Relaxed structures: F-43m HfPdSn(110) on P21/c SrNb2O6(010)

3 cells of HfPdSn(110) on 1 of SrNb2O6(010), with [1-12] along [100]; the film is strained by +0.9% and −0.4% in the plane and −0.1% along its normal. The learned potential PET-MAD placed the film on the substrate, for up to three pairs of terminations. DFT then relaxed up to 6 Å on each side of the interface, with the rest of the substrate held and the rest of the film rigid, and the same atoms of each slab alone.

The interface (30 Hf, 28 Nb, 84 O, 30 Pd, 30 Sn and 14 Sr atoms), relaxed in r2SCAN+rVV10:
216
Lattice="7.6884 0 0 0.068 11.0025 0 0 0 56" pbc="T T F"
O 0.099 0.201 7.46
O 3.734 0.201 7.465
O 5.832 9.204 7.806
O 0.255 3.302 7.908
O 3.609 3.3 7.895
O 1.987 9.255 8.349
Nb 4.014 9.541 8.457
Nb 7.737 9.536 8.463
Nb 0.029 1.71 8.678
Nb 3.827 1.713 8.675
Sr 5.801 6.055 8.685
O 5.772 1.583 8.787
Sr 1.95 4.874 8.926
O 1.931 1.407 9.268
O 4.091 7.686 9.255
O 7.527 7.682 9.251
O 4.181 10.475 9.985
O 7.539 10.477 9.983
O 4.127 5.146 10.144
O 7.457 5.14 10.152
O 1.95 6.826 10.642
O 4.099 2.285 10.674
O 7.466 2.269 10.682
Nb 3.752 7.103 11.175
Nb 7.729 7.112 11.196
Sr 2.001 10.733 11.24
O 1.949 3.935 11.264
O 5.804 7.087 11.361
Sr 5.778 0.515 11.563
Nb 0.078 3.896 11.57
Nb 4.008 3.913 11.597
O 5.802 4.04 12.189
O 0.438 8.676 12.16
O 3.497 8.668 12.178
O 0.259 5.815 12.61
O 3.66 5.803 12.61
O 0.265 0.287 12.977
O 3.586 0.286 12.972
O 0.396 3.179 13.444
O 3.467 3.17 13.415
O 5.842 9.581 13.404
O 5.764 1.617 14.014
Sr 5.804 5.926 14.002
Nb 0.148 9.415 14.046
Nb 4.077 9.429 14.007
Nb 3.679 1.573 14.392
Nb 7.609 1.587 14.353
Sr 1.952 5.076 14.397
O 1.992 9.386 14.384
O 1.915 1.422 14.995
O 4.289 7.832 14.984
O 7.36 7.824 14.954
O 4.171 10.717 15.427
O 7.491 10.716 15.421
O 4.137 5.216 15.765
O 7.457 5.214 15.771
O 4.255 2.331 16.209
O 7.326 2.322 16.238
O 1.949 6.923 16.197
O 1.958 3.885 16.808
Nb 3.713 7.074 16.8
Nb 7.643 7.088 16.839
Sr 1.986 10.578 16.795
Nb 0.114 3.914 17.146
Sr 5.77 0.425 17.191
Nb 4.043 3.928 17.186
O 5.798 7.118 17.178
O 0.43 8.68 17.748
O 5.808 4.079 17.788
O 3.501 8.671 17.777
O 0.299 5.788 18.215
O 3.62 5.787 18.22
O 0.265 0.287 18.564
O 3.586 0.286 18.558
O 0.396 3.179 19.031
O 3.467 3.17 19.002
O 5.842 9.581 18.99
O 5.764 1.617 19.601
Sr 5.804 5.926 19.588
Nb 0.148 9.415 19.633
Nb 4.077 9.429 19.593
Nb 7.609 1.587 19.939
Nb 3.679 1.573 19.979
Sr 1.952 5.076 19.984
O 1.992 9.386 19.971
O 7.36 7.824 20.541
O 1.915 1.422 20.581
O 4.289 7.832 20.57
O 4.171 10.717 21.013
O 7.491 10.716 21.008
O 4.101 5.209 21.325
O 7.467 5.162 21.336
O 4.265 2.306 21.791
O 1.923 6.908 21.77
O 7.347 2.272 21.867
Nb 3.709 7.063 22.342
Nb 7.647 7.103 22.415
O 1.945 3.862 22.483
Sr 1.938 10.641 22.489
Nb 0.07 3.912 22.729
O 5.788 7.085 22.717
Sr 5.741 0.327 22.788
Nb 4.038 3.898 22.76
O 3.482 8.721 23.221
O 5.826 4.124 23.32
O 0.341 8.674 23.365
O 0.283 5.79 23.787
O 3.631 5.801 23.777
O 3.487 0.369 24.234
O 5.811 9.521 24.532
O 3.587 3.257 24.572
O 0.288 0.295 24.657
O 0.32 3.275 24.784
O 5.706 1.731 24.852
Sr 5.777 5.977 25.089
Nb 3.971 9.305 25.101
Nb 0.066 9.23 25.349
Sr 2.002 5.018 25.401
O 1.931 9.34 25.39
Nb 3.909 1.627 25.606
Nb 7.414 1.748 25.678
O 4.202 7.725 25.876
O 7.607 7.456 26.189
O 4.126 10.663 26.604
O 2.48 2.408 26.703
O 6.798 10.067 26.79
Hf 0.297 6.952 28.134
Hf 5.428 10.702 28.116
Pd 5.541 2.306 28.171
Sn 5.513 5.088 28.293
Hf 3.051 3.235 28.395
Pd 2.832 5.916 28.37
Sn 0.352 1.396 28.478
Pd 0.471 9.716 28.519
Sn 2.803 8.576 28.556
Sn 4.275 1.421 30.539
Hf 6.785 3.306 30.524
Hf 4.276 6.901 30.53
Pd 4.278 9.686 30.507
Pd 1.693 2.379 30.597
Sn 1.632 5.102 30.567
Pd 6.801 6.029 30.558
Sn 6.815 8.755 30.566
Hf 1.737 10.649 30.596
Sn 0.379 1.439 32.792
Pd 5.515 2.356 32.767
Hf 2.968 3.292 32.776
Sn 5.538 5.096 32.781
Pd 2.978 6.027 32.776
Hf 0.412 6.948 32.763
Sn 3.006 8.759 32.767
Pd 0.435 9.694 32.789
Hf 5.566 10.603 32.76
Sn 4.234 1.436 34.996
Pd 1.673 2.359 34.997
Hf 6.805 3.279 34.997
Sn 1.694 5.103 34.996
Pd 6.821 6.027 34.997
Hf 4.265 6.946 34.997
Sn 6.842 8.771 34.996
Pd 4.281 9.694 34.997
Hf 1.725 10.614 34.997
Sn 0.39 1.436 37.222
Pd 5.517 2.359 37.223
Hf 2.961 3.279 37.223
Sn 5.538 5.103 37.222
Pd 2.977 6.027 37.223
Hf 0.421 6.946 37.223
Sn 2.998 8.771 37.222
Pd 0.437 9.694 37.223
Hf 5.569 10.614 37.223
Sn 4.234 1.436 39.448
Pd 1.673 2.359 39.45
Hf 6.805 3.279 39.449
Sn 1.694 5.103 39.448
Pd 6.821 6.027 39.45
Hf 4.265 6.946 39.449
Sn 6.842 8.771 39.448
Pd 4.281 9.694 39.45
Hf 1.725 10.614 39.449
Sn 0.39 1.436 41.674
Pd 5.517 2.359 41.676
Hf 2.961 3.279 41.675
Sn 5.538 5.103 41.674
Pd 2.977 6.027 41.676
Hf 0.421 6.946 41.675
Sn 2.998 8.771 41.674
Pd 0.437 9.694 41.676
Hf 5.569 10.614 41.675
Sn 4.234 1.436 43.901
Pd 1.673 2.359 43.902
Hf 6.805 3.279 43.902
Sn 1.694 5.103 43.901
Pd 6.821 6.027 43.902
Hf 4.265 6.946 43.902
Sn 6.842 8.771 43.901
Pd 4.281 9.694 43.902
Hf 1.725 10.614 43.902
Sn 0.379 1.426 46.123
Pd 5.513 2.358 46.099
Sn 5.528 5.094 46.123
Pd 2.973 6.026 46.099
Sn 2.988 8.761 46.123
Pd 0.433 9.693 46.099
Hf 2.954 3.282 46.178
Hf 0.413 6.95 46.178
Hf 5.562 10.617 46.178
Hf 6.834 3.297 48.238
Hf 4.294 6.965 48.238
Hf 1.754 10.632 48.238
Pd 1.693 2.365 48.271
Pd 6.841 6.033 48.271
Pd 4.301 9.7 48.271
Sn 4.32 1.489 48.547
Sn 1.78 5.157 48.547
Sn 6.928 8.824 48.547

The strained slab of F-43m HfPdSn(110) alone (30 Hf, 30 Pd and 30 Sn atoms), relaxed in r2SCAN+rVV10:
90
Lattice="7.6884 0 0 0.068 11.0025 0 0 0 33.6" pbc="T T F"
Sn 0.381 1.373 6.603
Sn 5.529 5.04 6.603
Sn 2.989 8.708 6.603
Pd 5.403 2.218 6.879
Hf 2.885 3.173 6.899
Pd 2.863 5.886 6.879
Hf 0.345 6.841 6.899
Pd 0.323 9.553 6.879
Hf 5.493 10.508 6.899
Sn 4.103 1.303 9.028
Pd 1.577 2.26 9.02
Hf 6.675 3.157 8.954
Sn 1.563 4.971 9.028
Pd 6.726 5.928 9.02
Hf 4.135 6.825 8.955
Sn 6.711 8.638 9.028
Pd 4.186 9.595 9.02
Hf 1.595 10.492 8.955
Sn 0.272 1.317 11.222
Pd 5.395 2.24 11.226
Hf 2.844 3.166 11.237
Sn 5.42 4.985 11.222
Pd 2.855 5.908 11.226
Hf 0.304 6.834 11.237
Sn 2.88 8.652 11.222
Pd 0.315 9.575 11.226
Hf 5.452 10.501 11.237
Sn 4.111 1.319 13.45
Sn 1.571 4.987 13.45
Sn 6.719 8.654 13.45
Pd 1.55 2.243 13.451
Hf 6.682 3.162 13.451
Pd 6.698 5.91 13.451
Hf 4.142 6.829 13.451
Pd 4.158 9.578 13.451
Hf 1.602 10.497 13.451
Sn 0.267 1.319 15.676
Pd 5.394 2.243 15.678
Hf 2.838 3.162 15.677
Sn 5.415 4.987 15.676
Pd 2.854 5.91 15.678
Hf 0.297 6.829 15.677
Sn 2.875 8.654 15.676
Pd 0.314 9.578 15.678
Hf 5.446 10.497 15.677
Sn 4.111 1.319 17.902
Pd 1.55 2.243 17.904
Hf 6.682 3.162 17.904
Sn 1.571 4.987 17.902
Pd 6.698 5.91 17.904
Hf 4.142 6.829 17.904
Sn 6.719 8.654 17.902
Pd 4.158 9.578 17.904
Hf 1.602 10.497 17.904
Sn 0.267 1.319 20.129
Pd 5.394 2.243 20.13
Hf 2.838 3.162 20.13
Sn 5.415 4.987 20.129
Pd 2.854 5.91 20.13
Hf 0.297 6.829 20.13
Sn 2.875 8.654 20.129
Pd 0.314 9.578 20.13
Hf 5.446 10.497 20.13
Sn 4.111 1.319 22.355
Pd 1.55 2.243 22.356
Hf 6.682 3.162 22.356
Sn 1.571 4.987 22.355
Pd 6.698 5.91 22.356
Hf 4.142 6.829 22.356
Sn 6.719 8.654 22.355
Pd 4.158 9.578 22.356
Hf 1.602 10.497 22.356
Sn 0.256 1.31 24.577
Pd 5.39 2.242 24.554
Hf 2.83 3.165 24.633
Sn 5.404 4.977 24.577
Pd 2.85 5.909 24.554
Hf 0.29 6.833 24.633
Sn 2.864 8.645 24.577
Pd 0.31 9.577 24.554
Hf 5.439 10.5 24.633
Pd 1.57 2.249 26.725
Hf 6.711 3.181 26.692
Pd 6.718 5.916 26.725
Hf 4.171 6.848 26.692
Pd 4.178 9.584 26.725
Hf 1.631 10.515 26.692
Sn 4.197 1.373 27.001
Sn 1.657 5.04 27.001
Sn 6.805 8.707 27.001
